Relaxed crystal structures

WBr2Cl2 (Cmmm), relaxed in r2SCAN+U+rVV10:
{"group": "Cmmm", "cell": {"a": 8.117, "b": 8.765, "c": 3.798}, "sites": [["W", "2a", 0, 0, 0], ["Br", "4j", 0, 0.2033, 0.5], ["Cl", "4g", 0.2855, 0, 0]]}

WOBr3 (P42/mnm), relaxed in r2SCAN+U+rVV10:
{"group": "P4_2/mnm", "cell": {"a": 11.631, "c": 3.749}, "sites": [["W", "4f", 0.1187, 0.1187, 0], ["O", "4g", 0.1094, 0.1094, 0.5], ["Br", "4g", 0.1089, -0.1089, 0], ["Br", "8i", 0.3287, 0.1101, 0]]}

WBrCl2 (Cmcm), relaxed in r2SCAN+U+rVV10:
{"group": "Cmcm", "cell": {"a": 10.804, "b": 6.4, "c": 6.21}, "sites": [["W", "4a", 0, 0, 0], ["Br", "4c", 0, 0.3281, 0.25], ["Cl", "8g", 0.1554, -0.1457, 0.25]]}

W2HBr5 (Amm2), relaxed in r2SCAN+U+rVV10:
{"group": "Amm2", "cell": {"a": 6.084, "b": 11.344, "c": 6.491}, "sites": [["W", "4c", 0.2321, 0, 0], ["H", "2a", 0, 0, 0.1942], ["Br", "4d", 0, 0.1615, -0.1836], ["Br", "2b", 0.5, 0, -0.3134], ["Br", "4e", 0.5, 0.154, 0.1709]]}

W2HBr5 (Ama2), relaxed in r2SCAN+U+rVV10:
{"group": "Ama2", "cell": {"a": 12.058, "b": 11.458, "c": 6.532}, "sites": [["W", "8c", 0.1327, -0.0228, 0], ["H", "4b", 0.25, 0.068, -0.0969], ["Br", "4b", 0.25, -0.0463, 0.333], ["Br", "4b", 0.25, -0.1973, -0.1379], ["Br", "4a", 0, 0, -0.3185], ["Br", "8c", 0.0258, 0.1572, 0.1419]]}

WBr2F (Cmcm), relaxed in r2SCAN+U+rVV10:
{"group": "Cmcm", "cell": {"a": 12.298, "b": 5.422, "c": 6.132}, "sites": [["W", "4a", 0, 0, 0], ["F", "4c", 0, 0.2609, 0.25], ["Br", "8g", 0.1446, -0.2125, 0.25]]}

WTcBr6 (P-31m), relaxed in r2SCAN+U+rVV10:
{"group": "P-31m", "cell": {"a": 6.529, "c": 6.183}, "sites": [["W", "1a", 0, 0, 0], ["Tc", "1b", 0, 0, 0.5], ["Br", "6k", 0.3154, 0, 0.2559]]}
